Relaxed structures from a DFT study of Co substituting for Ru at the Σ3 (111)[1-10] symmetric tilt grain boundary in CsCl-type RuAl

They can include metastable forms and reference structures, such as a clean host or a free molecule. Learned potentials proposed many of the starting structures, and made any amorphous part.

A bicrystal and its third vector (Al56CoRu55, net moment 1.2 μB), relaxed in r2SCAN:
112
Lattice="8.4373 0 0 4.2186 7.3069 0 0 -0.0001 24.9214" pbc="T T T"
Al 4.218 1.217 0.001
Al 8.438 1.217 0.001
Al 6.328 4.872 0.001
Ru 2.109 0 1.162
Ru 4.218 3.654 1.16
Ru 8.438 3.654 1.16
Ru 10.547 7.306 1.16
Al 2.109 2.434 1.956
Al 6.328 2.436 1.961
Al 4.22 6.09 1.956
Al 8.436 6.09 1.956
Ru 4.219 1.218 2.609
Ru 8.436 1.218 2.609
Ru 6.328 4.87 2.609
Ru 10.546 4.871 2.602
Al 2.11 0 3.763
Al 6.328 0.002 3.751
Al 4.221 3.653 3.751
Al 8.436 3.652 3.751
Ru 2.11 2.435 4.484
Ru 6.328 2.436 4.491
Ru 4.22 6.09 4.484
Ru 8.437 6.089 4.484
Al 10.547 4.872 5.35
Al 4.217 1.217 5.365
Al 8.44 1.217 5.365
Al 6.328 4.874 5.365
Ru 6.328 0 6.235
Ru 4.218 3.654 6.235
Ru 8.438 3.654 6.235
Ru 2.109 0 6.262
Al 2.11 2.431 7.114
Al 6.329 2.436 7.124
Al 4.223 6.092 7.114
Al 8.433 6.092 7.114
Ru 4.214 1.216 7.998
Ru 8.442 1.215 7.999
Ru 6.328 4.877 7.998
Ru 10.547 4.872 7.97
Al 6.328 0.006 8.714
Al 4.223 3.651 8.714
Al 8.433 3.651 8.714
Al 2.11 0.001 8.8
Ru 2.11 2.45 9.848
Ru 4.207 6.082 9.849
Ru 8.45 6.083 9.848
Ru 6.328 2.436 9.899
Al 4.174 1.192 10.527
Al 8.483 1.193 10.527
Al 6.329 4.924 10.527
Al 10.547 4.872 10.513
Co 2.11 0.001 11.307
Ru 6.329 0.016 11.299
Ru 4.233 3.646 11.299
Ru 8.424 3.646 11.3
Al 2.109 2.35 12.426
Al 4.294 6.133 12.427
Al 8.363 6.133 12.426
Al 6.328 2.436 12.487
Ru 2.109 0.001 13.609
Ru 4.211 3.657 13.603
Ru 8.443 3.658 13.604
Ru 10.546 7.3 13.603
Al 4.225 1.222 14.398
Al 8.431 1.222 14.398
Al 6.327 4.865 14.398
Al 10.546 4.872 14.397
Ru 2.109 2.443 15.043
Ru 4.212 6.087 15.043
Ru 8.442 6.086 15.043
Ru 6.327 2.436 15.069
Al 2.109 0 16.182
Al 6.327 0.001 16.197
Al 4.219 3.654 16.197
Al 8.436 3.653 16.197
Ru 4.216 1.217 16.928
Ru 8.439 1.217 16.928
Ru 6.328 4.874 16.928
Ru 10.546 4.872 16.929
Al 2.109 2.435 17.801
Al 6.327 2.436 17.805
Al 4.219 6.09 17.801
Al 8.436 6.09 17.802
Ru 2.109 0 18.678
Ru 6.328 0 18.682
Ru 4.218 3.654 18.682
Ru 8.437 3.654 18.682
Al 4.218 1.218 19.559
Al 8.438 1.218 19.559
Al 6.328 4.872 19.559
Al 10.546 4.871 19.559
Ru 2.109 2.436 20.435
Ru 6.328 2.436 20.435
Ru 4.218 6.089 20.435
Ru 8.437 6.089 20.435
Al 2.109 0 21.167
Al 6.328 0 21.169
Al 4.219 3.653 21.169
Al 8.437 3.654 21.169
Ru 4.218 1.218 22.314
Ru 8.437 1.218 22.313
Ru 6.328 4.871 22.313
Ru 10.547 4.871 22.314
Al 2.109 2.435 22.964
Al 6.328 2.436 22.963
Al 4.219 6.089 22.964
Al 8.437 6.089 22.964
Ru 2.109 0 23.762
Ru 6.328 0 23.762
Ru 4.219 3.653 23.762
Ru 8.437 3.653 23.762
Al 10.547 4.871 24.917

A bicrystal and its third vector (Al28CoRu27, net moment 1.2 μB), relaxed in r2SCAN:
56
Lattice="4.2186 0 0 0 7.3069 -0.0068 0.0002 -0.0231 24.8661" pbc="T T T"
Al 0 1.22 0.004
Al 2.11 4.876 0
Ru 2.11 0.002 1.163
Ru 0.001 3.656 1.163
Al 2.11 2.436 1.961
Al 0.001 6.092 1.955
Ru 0.001 1.22 2.612
Ru 2.11 4.872 2.607
Al 0.001 3.652 3.75
Al 2.11 0.003 3.761
Ru 2.11 2.435 4.49
Ru 0.001 6.089 4.484
Al 0.001 1.216 5.367
Al 2.11 4.873 5.355
Ru 0.001 3.655 6.231
Ru 2.11 -0.001 6.255
Al 2.11 2.433 7.119
Al 0.001 6.094 7.11
Ru 0.001 1.215 7.999
Ru 2.11 4.879 7.981
Al 0.001 3.65 8.703
Al 2.11 0.009 8.778
Ru 0.001 6.082 9.831
Ru 2.111 2.445 9.866
Al 0.001 1.169 10.529
Al 2.11 4.91 10.522
Co 2.11 -0.004 11.265
Ru 0.001 3.627 11.279
Al 2.11 2.325 12.423
Al 0.001 6.141 12.382
Ru 2.11 7.263 13.543
Ru 0 3.619 13.567
Al 0 1.177 14.347
Al 2.109 4.828 14.351
Ru 2.109 2.4 15.015
Ru 0 6.039 14.999
Al 2.109 7.266 16.119
Al 0 3.609 16.155
Ru 0 1.173 16.88
Ru 2.109 4.832 16.883
Al 2.109 2.392 17.753
Al 0 6.047 17.751
Ru 0 3.611 18.635
Ru 2.109 7.264 18.619
Al 0 1.174 19.51
Al 2.109 4.83 19.511
Ru 2.109 2.393 20.384
Ru 0 6.046 20.384
Al 0 3.611 21.121
Al 2.109 7.265 21.109
Ru 0 1.175 22.261
Ru 2.109 4.83 22.261
Al 2.109 2.393 22.913
Al 0 6.046 22.915
Ru 0 3.61 23.712
Ru 2.11 7.265 23.703

A bicrystal and its third vector (Al14CoRu13, net moment 1.7 μB), relaxed in r2SCAN:
28
Lattice="4.2186 0 0.0004 2.1093 3.6535 0.0002 0.0022 0.0003 24.7653" pbc="T T T"
Al 4.217 1.22 0.002
Ru 2.109 0.003 1.165
Al 2.109 2.438 1.96
Ru 4.219 1.221 2.608
Al 2.109 0.003 3.758
Ru 2.109 2.439 4.486
Al 4.219 1.221 5.369
Ru 2.109 0.003 6.244
Al 2.109 2.439 7.111
Ru 4.219 1.221 8.007
Al 2.109 0.003 8.731
Ru 2.109 2.439 9.861
Al 4.219 1.221 10.542
Co 2.11 0.003 11.181
Al 2.11 2.439 12.368
Ru 2.111 0.003 13.445
Al 4.22 1.221 14.262
Ru 2.111 2.438 14.939
Al 2.111 0.003 16.023
Ru 4.22 1.221 16.795
Al 2.111 2.439 17.654
Ru 2.111 0.003 18.529
Al 4.22 1.221 19.415
Ru 2.111 2.439 20.283
Al 2.111 0.003 21.018
Ru 4.22 1.221 22.158
Al 2.111 2.439 22.813
Ru 2.112 0.003 23.61
